Relaxed structures from a DFT study of Mg on Ti's site next to N on O's site in TiO2 (I41/amd)

They can include metastable forms and reference structures, such as a clean host or a free molecule. Learned potentials proposed many of the starting structures, and made any amorphous part.

A periodic cell (MgNO107Ti53, net moment 1 μB), relaxed in HSE06:
162
Lattice="-3.7593 7.5187 9.5863 -7.5187 3.7593 -9.5863 -13.1577 -1.8797 4.7931" pbc="T T T"
Ti -9.403 3.75 -7.202
O -11.282 3.733 -6.778
O -7.537 3.762 -6.759
O -13.122 3.825 -5.191
O -9.435 3.82 -5.193
Ti -11.281 3.517 -4.822
Ti -15.027 3.773 -4.785
Ti -7.533 3.771 -4.793
O -11.276 1.8 -4.453
O -18.786 1.879 -4.37
O -14.993 1.894 -4.376
O -7.55 1.884 -4.381
O -3.764 1.886 -4.373
O -7.544 5.644 -4.373
O -11.283 6.004 -4.131
N -11.278 6.988 -3.207
O -11.275 3.668 -2.891
O -18.797 3.756 -2.816
O -15.053 3.767 -2.812
O -7.518 3.761 -2.817
Ti -18.8 1.866 -2.4
Ti -15.046 1.879 -2.405
Ti -7.52 1.874 -2.412
Ti -3.757 1.878 -2.409
Ti -15.045 5.643 -2.388
Ti -7.515 5.639 -2.396
Ti -11.275 1.77 -2.345
Ti -11.276 5.369 -2.13
O -16.928 1.883 -1.977
O -13.163 1.884 -1.99
O -9.397 1.859 -1.985
O -5.642 1.875 -1.988
O -16.917 5.633 -1.972
O -13.165 5.584 -1.911
O -9.397 5.577 -1.914
O -18.811 1.886 -0.414
O -15.051 1.906 -0.427
O -11.273 1.903 -0.443
O -7.521 1.869 -0.428
O -3.765 1.872 -0.423
O -18.812 5.643 -0.421
O -15.066 5.668 -0.393
O -7.502 5.665 -0.405
O -11.276 5.577 -0.292
O -11.279 9.404 -0.308
Ti -16.937 1.883 -0.002
Ti -13.191 1.929 -0.009
Ti -9.371 1.874 0.011
Ti -5.632 1.875 -0.02
Ti -1.88 1.853 -0.026
Ti -16.951 5.647 0.018
Ti -20.684 5.654 -0.005
Ti -13.113 9.386 -0.027
Ti -9.448 9.393 -0.021
Ti -13.235 5.663 0.064
Ti -9.331 5.653 0.07
O -9.398 0.001 0.425
O -5.655 0.003 0.424
O -1.892 -0.003 0.419
O -13.153 0.078 0.369
O -9.366 3.749 0.434
O -16.931 3.762 0.417
O -13.189 3.782 0.425
O -5.668 3.758 0.385
O -16.949 7.522 0.423
O -13.161 7.522 0.436
O -9.384 7.515 0.441
O -16.931 1.884 1.972
O -13.148 1.915 1.962
O -9.396 1.87 1.978
O -5.63 1.882 1.963
O -1.89 1.875 1.963
O -20.686 5.626 1.966
O -16.931 5.636 1.977
O -13.171 5.645 2.006
O -9.374 5.636 2.008
O -5.675 5.65 1.957
O -16.916 9.403 1.992
O -13.167 9.402 2.011
O -9.398 9.401 2.006
Ti -5.693 3.753 2.335
Ti -13.145 0.014 2.404
Ti -9.397 -0.013 2.405
Ti -5.642 0.004 2.383
Ti -9.41 3.746 2.397
Ti -16.924 3.756 2.387
Ti -13.151 3.757 2.408
Ti -20.739 7.512 2.418
Ti -16.957 7.53 2.398
Ti -13.146 7.543 2.416
Ti -9.386 7.544 2.418
O -3.763 3.824 2.668
O -15.044 0.038 2.816
O -11.258 0.036 2.829
O -7.503 0.001 2.831
O -7.534 3.736 2.8
O -18.804 3.764 2.809
O -15.042 3.756 2.811
O -11.273 3.767 2.819
O -22.522 7.444 2.85
O -18.797 7.517 2.817
O -15.04 7.487 2.806
O -11.271 7.516 2.822
O -7.517 7.519 2.826
O -5.644 3.81 4.303
O -13.152 -0.014 4.372
O -9.382 -0.004 4.386
O -16.917 3.741 4.37
O -13.151 3.751 4.374
O -9.39 3.753 4.382
O -20.659 7.537 4.394
O -16.916 7.498 4.367
O -13.154 7.491 4.375
O -9.395 7.528 4.391
Ti -3.768 4.075 4.541
Ti -15.056 7.393 4.731
Ti -11.269 -0.01 4.797
Ti -15.033 3.721 4.769
Ti -18.778 3.783 4.796
Ti -11.269 3.764 4.803
Ti -7.516 3.772 4.792
Ti -18.822 7.529 4.78
Ti -11.278 7.51 4.795
Ti -7.51 7.513 4.799
O -15.012 1.865 5.177
O -11.266 1.877 5.213
O -7.489 1.889 5.22
O -18.777 5.65 5.205
O -15.041 5.602 5.192
O -11.268 5.635 5.212
O -7.504 5.639 5.214
O -3.759 5.725 5.156
O -15.039 7.491 6.75
O -7.522 3.748 6.767
O -15.007 3.751 6.752
O -11.275 3.757 6.769
O -18.818 7.529 6.77
O -11.274 7.517 6.767
O -7.499 7.52 6.776
Ti -14.984 1.852 7.141
Ti -11.263 1.87 7.173
Ti -15.032 5.596 7.21
Ti -11.261 5.635 7.201
Ti -7.47 5.634 7.217
Ti -18.787 5.653 7.185
Mg -3.761 5.764 7.194
O -13.139 1.862 7.583
O -16.92 5.639 7.58
O -13.157 5.63 7.608
O -9.409 5.633 7.621
O -5.68 5.566 7.643
O -15.035 1.918 9.092
O -15.038 5.675 9.148
O -11.291 5.645 9.172
O -7.541 5.646 9.191
O -18.795 5.686 9.159
Ti -13.147 5.637 9.586
Ti -9.381 5.636 9.578
Ti -16.922 5.75 9.595
O -13.18 3.758 10.003
O -16.911 5.779 11.511
O -13.172 5.64 11.568

A periodic cell (MgNO107Ti53, charge -3), relaxed in HSE06:
162
Lattice="-3.7593 7.5187 9.5863 -7.5187 3.7593 -9.5863 -13.1577 -1.8797 4.7931" pbc="T T T"
Ti -9.408 3.741 -7.198
O -11.283 3.762 -6.79
O -7.515 3.761 -6.773
O -13.165 3.73 -5.22
O -9.393 3.729 -5.219
Ti -15.039 3.762 -4.792
Ti -11.278 3.754 -4.784
Ti -7.523 3.762 -4.798
O -11.272 1.836 -4.402
O -18.769 1.887 -4.364
O -15.023 1.883 -4.371
O -7.513 1.874 -4.379
O -3.762 1.888 -4.374
O -11.28 5.574 -4.435
O -7.529 5.634 -4.372
O -11.277 3.69 -2.851
O -18.805 3.764 -2.815
O -15.061 3.758 -2.818
O -7.506 3.751 -2.822
N -11.278 7.461 -2.838
Ti -18.795 1.865 -2.402
Ti -15.034 1.882 -2.397
Ti -11.277 1.894 -2.416
Ti -7.516 1.874 -2.402
Ti -3.755 1.878 -2.394
Ti -15.035 5.644 -2.384
Ti -7.527 5.64 -2.39
Ti -11.281 5.73 -2.435
O -16.921 1.888 -1.973
O -13.164 1.868 -1.99
O -9.39 1.864 -1.983
O -5.641 1.881 -1.976
O -16.927 5.637 -1.967
O -13.186 5.593 -1.962
O -9.374 5.589 -1.962
O -18.798 1.884 -0.415
O -15.045 1.909 -0.423
O -11.27 1.912 -0.431
O -7.52 1.88 -0.424
O -3.764 1.878 -0.417
O -18.807 5.633 -0.413
O -15.054 5.655 -0.408
O -11.276 5.651 -0.395
O -7.508 5.651 -0.412
O -11.278 9.419 -0.282
Ti -16.92 1.886 0
Ti -13.156 1.869 -0.003
Ti -9.405 1.885 -0.005
Ti -5.644 1.887 0.005
Ti -20.7 5.647 -0.001
Ti -16.925 5.645 0
Ti -13.145 5.635 -0.007
Ti -9.421 5.64 -0.01
Ti -5.648 5.636 0.008
Ti -13.115 9.397 -0.024
Ti -9.45 9.399 -0.027
O -9.402 0.009 0.417
O -5.657 0.001 0.421
O -1.908 0.003 0.424
O -13.157 0.066 0.388
O -16.926 3.762 0.425
O -13.164 3.784 0.42
O -9.38 3.762 0.42
O -5.649 3.757 0.41
O -16.95 7.514 0.428
O -13.174 7.521 0.423
O -9.379 7.518 0.424
O -16.921 1.884 1.978
O -13.154 1.913 1.97
O -9.398 1.885 1.972
O -5.657 1.876 1.974
O -1.858 1.876 1.973
O -20.677 5.634 1.981
O -16.919 5.636 1.986
O -13.149 5.647 1.984
O -9.406 5.638 1.98
O -5.648 5.638 1.98
O -16.925 9.398 1.987
O -13.166 9.4 2.002
O -9.383 9.401 2.005
Ti -13.158 -0.022 2.361
Ti -9.4 0.003 2.393
Ti -5.636 -0.004 2.397
Ti -16.916 3.761 2.408
Ti -13.151 3.759 2.39
Ti -9.375 3.769 2.401
Ti -5.588 3.758 2.414
Ti -20.717 7.522 2.424
Ti -16.934 7.517 2.409
Ti -13.163 7.521 2.387
Ti -9.386 7.528 2.389
O -3.761 3.739 2.71
O -15.045 0.022 2.816
O -11.271 0.026 2.818
O -7.523 0.015 2.817
O -18.793 3.757 2.821
O -15.037 3.767 2.816
O -11.273 3.765 2.821
O -7.526 3.766 2.822
O -18.784 7.523 2.826
O -15.035 7.513 2.807
O -11.272 7.526 2.813
O -7.523 7.505 2.815
O -22.487 7.561 2.87
O -13.156 -0.021 4.372
O -9.397 -0.001 4.374
O -16.914 3.745 4.377
O -5.645 3.743 4.361
O -13.153 3.755 4.376
O -9.396 3.754 4.38
O -20.64 7.508 4.407
O -16.906 7.501 4.375
O -13.148 7.498 4.369
O -9.395 7.514 4.376
Ti -15.027 0.002 4.796
Ti -11.287 0.001 4.791
Ti -15.031 3.752 4.799
Ti -11.273 3.757 4.789
Ti -7.5 3.766 4.794
Ti -18.814 7.515 4.794
Ti -15.039 7.509 4.784
Ti -11.279 7.513 4.782
Ti -7.515 7.515 4.791
Ti -3.76 3.766 4.941
O -3.76 5.688 5.041
O -15.024 1.872 5.2
O -11.28 1.878 5.211
O -7.51 1.878 5.217
O -18.774 5.635 5.215
O -15.029 5.621 5.203
O -11.269 5.635 5.209
O -7.501 5.641 5.217
O -15.036 3.753 6.767
O -11.275 3.757 6.768
O -7.526 3.756 6.776
O -18.819 7.523 6.776
O -15.026 7.5 6.758
O -11.278 7.515 6.765
O -7.54 7.53 6.768
Ti -15.081 1.873 7.201
Ti -11.297 1.873 7.199
Ti -18.776 5.644 7.194
Ti -15.04 5.647 7.187
Ti -11.27 5.633 7.196
Ti -7.483 5.641 7.221
Mg -3.762 5.69 7.189
O -13.153 1.889 7.613
O -13.156 5.626 7.601
O -9.419 5.641 7.622
O -16.92 5.657 7.569
O -5.713 5.68 7.663
O -15.028 5.679 9.149
O -15.034 1.86 9.152
O -11.298 5.64 9.168
O -7.562 5.626 9.204
O -18.809 5.68 9.155
Ti -16.915 5.573 9.597
Ti -13.163 5.635 9.583
Ti -9.391 5.638 9.587
O -13.182 3.76 10.009
O -16.916 5.732 11.511
O -13.141 5.651 11.56

A periodic cell (MgNO107Ti53, net moment 1 μB), relaxed in DD-r2SCAN (16.6% exact exchange):
162
Lattice="-3.7584 7.5168 9.5413 -7.5168 3.7584 -9.5413 -13.1544 -1.8792 4.7706" pbc="T T T"
Ti -9.4 3.751 -7.167
O -11.278 3.737 -6.75
O -7.534 3.762 -6.732
O -13.117 3.835 -5.157
O -9.433 3.83 -5.16
Ti -11.277 3.528 -4.795
Ti -15.022 3.774 -4.76
Ti -7.529 3.772 -4.768
O -11.273 1.806 -4.433
O -18.781 1.88 -4.354
O -14.986 1.896 -4.36
O -7.551 1.887 -4.365
O -3.761 1.887 -4.358
O -7.539 5.645 -4.356
O -11.279 6.019 -4.085
N -11.274 7.014 -3.158
O -11.272 3.671 -2.868
O -18.791 3.756 -2.794
O -15.047 3.768 -2.789
O -7.516 3.762 -2.794
Ti -18.795 1.867 -2.387
Ti -15.04 1.881 -2.39
Ti -7.518 1.877 -2.398
Ti -3.755 1.88 -2.396
Ti -15.039 5.643 -2.373
Ti -7.513 5.64 -2.381
Ti -11.273 1.773 -2.334
Ti -11.273 5.37 -2.111
O -16.922 1.885 -1.973
O -13.157 1.885 -1.984
O -9.396 1.862 -1.979
O -5.639 1.876 -1.985
O -16.911 5.633 -1.966
O -13.16 5.584 -1.902
O -9.395 5.578 -1.905
O -18.805 1.887 -0.403
O -15.045 1.905 -0.415
O -11.27 1.905 -0.429
O -7.518 1.87 -0.418
O -3.763 1.875 -0.414
O -18.806 5.643 -0.41
O -15.062 5.668 -0.381
O -7.498 5.666 -0.394
O -11.273 5.578 -0.272
O -11.275 9.4 -0.305
Ti -16.93 1.884 -0.001
Ti -13.185 1.927 -0.002
Ti -9.369 1.876 0.013
Ti -5.63 1.876 -0.019
Ti -1.878 1.854 -0.026
Ti -16.946 5.648 0.021
Ti -20.678 5.653 -0.003
Ti -13.108 9.386 -0.029
Ti -9.446 9.393 -0.022
Ti -13.23 5.664 0.071
Ti -9.327 5.655 0.075
O -9.394 0.003 0.419
O -5.651 0.005 0.416
O -1.89 -0.002 0.411
O -13.147 0.075 0.368
O -16.925 3.763 0.411
O -13.185 3.781 0.421
O -9.362 3.751 0.429
O -5.667 3.76 0.377
O -16.944 7.523 0.417
O -13.158 7.522 0.431
O -9.38 7.516 0.435
O -16.926 1.885 1.972
O -13.143 1.914 1.965
O -9.393 1.872 1.979
O -5.628 1.884 1.961
O -1.889 1.876 1.961
O -20.679 5.626 1.966
O -16.925 5.637 1.977
O -13.17 5.646 2.009
O -9.369 5.637 2.011
O -5.672 5.651 1.958
O -16.91 9.403 1.991
O -13.163 9.402 2.01
O -9.395 9.401 2.004
Ti -5.693 3.754 2.325
Ti -13.14 0.009 2.393
Ti -9.393 -0.011 2.396
Ti -5.639 0.007 2.373
Ti -9.408 3.747 2.39
Ti -16.918 3.757 2.378
Ti -13.147 3.756 2.4
Ti -20.732 7.513 2.408
Ti -16.951 7.531 2.389
Ti -13.143 7.545 2.407
Ti -9.383 7.545 2.41
O -3.761 3.823 2.65
O -15.038 0.037 2.796
O -11.255 0.035 2.811
O -7.5 0.002 2.814
O -7.531 3.737 2.783
O -18.798 3.765 2.792
O -15.037 3.756 2.794
O -11.269 3.769 2.802
O -22.518 7.442 2.828
O -18.792 7.517 2.799
O -15.036 7.49 2.788
O -11.268 7.516 2.805
O -7.514 7.52 2.809
O -5.64 3.805 4.292
O -13.147 -0.013 4.361
O -9.378 -0.002 4.374
O -16.912 3.741 4.359
O -13.147 3.752 4.364
O -9.387 3.753 4.371
O -20.655 7.538 4.381
O -16.911 7.5 4.356
O -13.151 7.493 4.365
O -9.392 7.53 4.38
Ti -3.765 4.067 4.52
Ti -15.028 3.723 4.75
Ti -15.051 7.397 4.713
Ti -11.266 -0.008 4.776
Ti -18.772 3.784 4.775
Ti -11.266 3.765 4.784
Ti -7.513 3.771 4.772
Ti -18.816 7.529 4.76
Ti -11.274 7.511 4.775
Ti -7.507 7.512 4.778
O -15.007 1.866 5.147
O -3.756 5.722 5.123
O -11.263 1.878 5.183
O -7.489 1.89 5.193
O -15.036 5.603 5.164
O -11.264 5.636 5.183
O -7.501 5.639 5.183
O -18.771 5.651 5.176
O -7.519 3.749 6.744
O -15.002 3.751 6.729
O -11.272 3.758 6.747
O -18.811 7.529 6.747
O -15.034 7.491 6.726
O -11.271 7.518 6.744
O -7.496 7.52 6.752
Ti -14.977 1.852 7.107
Ti -11.258 1.871 7.142
Ti -15.028 5.596 7.178
Ti -11.258 5.637 7.169
Ti -7.467 5.635 7.183
Ti -18.78 5.654 7.154
Mg -3.759 5.747 7.156
O -13.135 1.864 7.543
O -16.914 5.639 7.54
O -13.152 5.632 7.567
O -9.404 5.634 7.58
O -5.674 5.565 7.599
O -15.031 1.913 9.059
O -11.286 5.646 9.138
O -18.789 5.685 9.125
O -15.033 5.674 9.115
O -7.535 5.646 9.155
Ti -13.143 5.637 9.543
Ti -9.377 5.637 9.535
Ti -16.915 5.742 9.556
O -13.176 3.759 9.951
O -13.167 5.64 11.523
O -16.906 5.766 11.469

A periodic cell (MgNO107Ti53, charge -3), relaxed in DD-r2SCAN (16.6% exact exchange):
162
Lattice="-3.7584 7.5168 9.5413 -7.5168 3.7584 -9.5413 -13.1544 -1.8792 4.7706" pbc="T T T"
Ti -9.407 3.741 -7.163
O -11.28 3.762 -6.763
O -7.513 3.759 -6.747
O -13.161 3.73 -5.187
O -9.39 3.73 -5.186
Ti -15.035 3.762 -4.768
Ti -11.275 3.759 -4.758
Ti -7.522 3.762 -4.775
O -11.269 1.838 -4.386
O -15.021 1.882 -4.357
O -7.511 1.874 -4.364
O -3.761 1.888 -4.359
O -11.277 5.578 -4.419
O -7.527 5.633 -4.357
O -18.763 1.887 -4.349
O -11.275 3.693 -2.829
O -18.8 3.763 -2.794
O -15.058 3.757 -2.797
O -7.502 3.751 -2.801
N -11.275 7.463 -2.812
Ti -18.791 1.865 -2.39
Ti -15.03 1.881 -2.385
Ti -11.275 1.895 -2.404
Ti -7.514 1.874 -2.39
Ti -3.755 1.878 -2.381
Ti -15.031 5.642 -2.372
Ti -7.525 5.639 -2.377
Ti -11.278 5.729 -2.42
O -16.916 1.888 -1.969
O -13.161 1.868 -1.985
O -9.388 1.866 -1.979
O -5.639 1.882 -1.972
O -16.922 5.636 -1.964
O -13.182 5.588 -1.958
O -9.372 5.584 -1.958
O -18.793 1.884 -0.406
O -15.041 1.907 -0.413
O -11.268 1.911 -0.42
O -7.518 1.879 -0.415
O -3.763 1.88 -0.407
O -18.802 5.632 -0.404
O -11.273 5.646 -0.384
O -15.049 5.654 -0.398
O -7.507 5.651 -0.401
O -11.275 9.42 -0.278
Ti -16.916 1.886 0.002
Ti -13.153 1.87 0
Ti -9.403 1.885 -0.004
Ti -5.642 1.887 0.006
Ti -20.695 5.646 0.001
Ti -16.92 5.644 0.001
Ti -13.142 5.634 -0.006
Ti -9.419 5.638 -0.008
Ti -5.647 5.635 0.009
Ti -13.111 9.396 -0.026
Ti -9.447 9.398 -0.029
O -9.399 0.01 0.41
O -5.654 0.002 0.413
O -1.909 0.004 0.416
O -13.153 0.062 0.382
O -16.921 3.762 0.418
O -13.162 3.781 0.414
O -9.377 3.761 0.414
O -5.648 3.757 0.403
O -16.945 7.513 0.42
O -13.169 7.519 0.414
O -9.378 7.516 0.415
O -16.918 1.884 1.977
O -13.151 1.911 1.969
O -9.396 1.885 1.971
O -5.656 1.877 1.973
O -1.857 1.876 1.973
O -20.675 5.633 1.98
O -16.915 5.636 1.984
O -13.147 5.646 1.982
O -9.403 5.637 1.979
O -5.645 5.638 1.98
O -16.921 9.397 1.985
O -13.163 9.398 1.999
O -9.38 9.399 2.002
Ti -13.155 -0.022 2.353
Ti -9.397 0.004 2.383
Ti -5.634 -0.003 2.387
Ti -16.912 3.761 2.398
Ti -13.149 3.758 2.381
Ti -9.373 3.768 2.392
Ti -5.587 3.758 2.405
Ti -20.713 7.521 2.413
Ti -16.93 7.517 2.398
Ti -13.16 7.521 2.376
Ti -9.384 7.527 2.378
O -3.76 3.738 2.698
O -15.041 0.023 2.798
O -11.268 0.026 2.8
O -7.521 0.015 2.798
O -18.788 3.758 2.803
O -15.033 3.766 2.798
O -11.27 3.764 2.802
O -7.523 3.765 2.803
O -18.781 7.521 2.807
O -15.032 7.511 2.788
O -11.27 7.524 2.794
O -7.52 7.503 2.796
O -22.486 7.563 2.847
O -5.644 3.744 4.349
O -13.152 -0.021 4.361
O -9.394 0 4.361
O -16.909 3.745 4.365
O -13.15 3.755 4.364
O -9.393 3.754 4.368
O -20.638 7.506 4.392
O -16.903 7.501 4.362
O -13.145 7.498 4.356
O -9.393 7.514 4.362
Ti -15.023 0.002 4.775
Ti -11.283 0.001 4.77
Ti -15.027 3.752 4.779
Ti -11.27 3.757 4.768
Ti -7.498 3.765 4.773
Ti -18.81 7.514 4.771
Ti -15.035 7.51 4.764
Ti -11.276 7.511 4.76
Ti -7.514 7.514 4.77
Ti -3.758 3.772 4.921
O -3.759 5.687 5.019
O -15.02 1.873 5.171
O -11.277 1.878 5.182
O -7.508 1.878 5.187
O -18.77 5.634 5.185
O -15.027 5.621 5.173
O -11.266 5.634 5.179
O -7.5 5.641 5.187
O -15.033 3.753 6.745
O -11.272 3.757 6.745
O -15.021 7.501 6.735
O -11.275 7.514 6.741
O -7.539 7.529 6.745
O -7.522 3.756 6.752
O -18.815 7.522 6.752
Ti -15.077 1.873 7.17
Ti -11.294 1.873 7.166
Ti -18.772 5.643 7.162
Ti -15.038 5.646 7.155
Ti -11.267 5.633 7.163
Ti -7.48 5.641 7.187
Mg -3.761 5.691 7.157
O -16.915 5.659 7.53
O -13.151 1.889 7.571
O -13.152 5.626 7.561
O -9.415 5.64 7.58
O -5.707 5.682 7.618
O -15.03 1.862 9.118
O -11.293 5.64 9.133
O -18.804 5.68 9.121
O -15.024 5.679 9.115
O -7.556 5.625 9.167
Ti -13.159 5.635 9.539
Ti -9.388 5.637 9.542
Ti -16.911 5.577 9.557
O -13.177 3.76 9.956
O -16.912 5.727 11.468
O -13.136 5.65 11.513

A periodic cell (MgNO107Ti53, net moment 1 μB), relaxed in r2SCAN:
162
Lattice="-3.7774 7.5549 9.5809 -7.5549 3.7774 -9.5809 -13.221 -1.8887 4.7904" pbc="T T T"
Ti -9.449 3.77 -7.194
O -11.335 3.763 -6.777
O -7.572 3.781 -6.762
O -9.479 3.85 -5.176
O -13.185 3.854 -5.174
Ti -11.335 3.554 -4.806
Ti -15.097 3.793 -4.779
Ti -7.569 3.792 -4.787
O -11.33 1.819 -4.453
O -18.875 1.89 -4.375
O -15.062 1.905 -4.38
O -7.588 1.897 -4.386
O -3.78 1.896 -4.379
O -7.577 5.675 -4.378
O -11.336 6.022 -4.137
N -11.331 7.021 -3.202
O -11.329 3.687 -2.868
O -18.887 3.776 -2.802
O -15.122 3.787 -2.797
O -7.554 3.782 -2.801
Ti -18.89 1.877 -2.396
Ti -15.116 1.89 -2.399
Ti -7.556 1.887 -2.408
Ti -3.773 1.889 -2.406
Ti -15.115 5.673 -2.383
Ti -7.55 5.669 -2.39
Ti -11.329 1.781 -2.34
Ti -11.33 5.396 -2.116
O -17.008 1.896 -1.983
O -13.225 1.894 -1.994
O -9.442 1.871 -1.99
O -5.668 1.885 -1.996
O -16.996 5.662 -1.977
O -13.226 5.617 -1.915
O -9.442 5.611 -1.918
O -18.9 1.897 -0.401
O -15.121 1.913 -0.412
O -11.327 1.912 -0.425
O -7.556 1.878 -0.416
O -3.781 1.885 -0.411
O -18.901 5.672 -0.409
O -15.138 5.697 -0.379
O -7.537 5.694 -0.392
O -11.329 5.606 -0.269
O -11.332 9.45 -0.305
Ti -17.017 1.893 0
Ti -13.253 1.937 -0.001
Ti -9.416 1.885 0.015
Ti -5.658 1.885 -0.019
Ti -1.888 1.863 -0.025
Ti -20.784 5.682 -0.004
Ti -17.034 5.677 0.022
Ti -13.176 9.434 -0.028
Ti -9.493 9.441 -0.021
Ti -13.299 5.694 0.072
Ti -9.373 5.684 0.076
O -9.44 0.002 0.419
O -5.678 0.004 0.415
O -1.901 -0.002 0.41
O -13.214 0.073 0.368
O -17.01 3.782 0.41
O -13.251 3.8 0.418
O -9.409 3.769 0.426
O -5.696 3.779 0.374
O -17.029 7.562 0.416
O -13.223 7.561 0.43
O -9.428 7.555 0.434
O -17.012 1.895 1.984
O -13.21 1.923 1.976
O -9.441 1.881 1.991
O -5.66 1.893 1.972
O -1.896 1.886 1.973
O -20.782 5.656 1.977
O -17.011 5.666 1.989
O -13.237 5.675 2.02
O -9.417 5.666 2.022
O -5.702 5.68 1.968
O -9.443 9.449 2.016
O -16.994 9.451 2.004
O -13.232 9.45 2.022
Ti -5.721 3.772 2.332
Ti -13.206 0.01 2.406
Ti -9.439 -0.013 2.407
Ti -5.665 0.006 2.386
Ti -17.003 3.776 2.388
Ti -13.213 3.775 2.41
Ti -9.456 3.765 2.399
Ti -20.837 7.55 2.417
Ti -17.037 7.57 2.399
Ti -13.21 7.583 2.418
Ti -9.43 7.584 2.42
O -3.78 3.841 2.651
O -15.114 0.039 2.805
O -11.312 0.037 2.82
O -7.538 0.001 2.823
O -18.893 3.785 2.801
O -15.113 3.776 2.801
O -11.327 3.789 2.809
O -7.57 3.757 2.79
O -22.635 7.474 2.837
O -15.113 7.529 2.797
O -18.888 7.556 2.808
O -11.325 7.554 2.813
O -7.552 7.559 2.817
O -5.67 3.826 4.311
O -13.214 -0.014 4.383
O -9.426 -0.002 4.397
O -16.997 3.76 4.381
O -13.213 3.772 4.385
O -9.435 3.772 4.391
O -16.997 7.54 4.379
O -13.218 7.532 4.387
O -20.761 7.578 4.402
O -9.439 7.569 4.402
Ti -3.785 4.088 4.532
Ti -15.128 7.438 4.733
Ti -11.322 -0.008 4.797
Ti -15.104 3.743 4.769
Ti -18.866 3.805 4.796
Ti -11.323 3.785 4.803
Ti -7.551 3.791 4.79
Ti -18.912 7.569 4.779
Ti -11.332 7.55 4.795
Ti -7.545 7.55 4.797
O -15.082 1.876 5.164
O -11.319 1.888 5.201
O -7.526 1.9 5.211
O -15.112 5.632 5.181
O -18.866 5.68 5.193
O -11.321 5.665 5.201
O -7.54 5.668 5.201
O -3.775 5.75 5.152
O -15.077 3.772 6.759
O -11.329 3.778 6.778
O -7.559 3.769 6.775
O -15.111 7.529 6.756
O -18.907 7.567 6.779
O -11.328 7.556 6.775
O -7.532 7.557 6.785
Ti -15.053 1.861 7.135
Ti -11.314 1.881 7.171
Ti -15.104 5.624 7.208
Ti -18.874 5.682 7.184
Ti -11.314 5.666 7.199
Ti -7.504 5.663 7.212
Mg -3.778 5.778 7.188
O -13.201 1.875 7.57
O -5.7 5.588 7.627
O -16.999 5.666 7.569
O -13.218 5.662 7.596
O -9.451 5.663 7.608
O -15.107 1.924 9.098
O -18.884 5.713 9.166
O -15.109 5.702 9.157
O -11.342 5.674 9.179
O -7.572 5.675 9.195
Ti -13.21 5.666 9.582
Ti -9.425 5.666 9.574
Ti -17.001 5.771 9.597
O -13.242 3.778 9.989
O -16.991 5.794 11.523
O -13.237 5.667 11.575
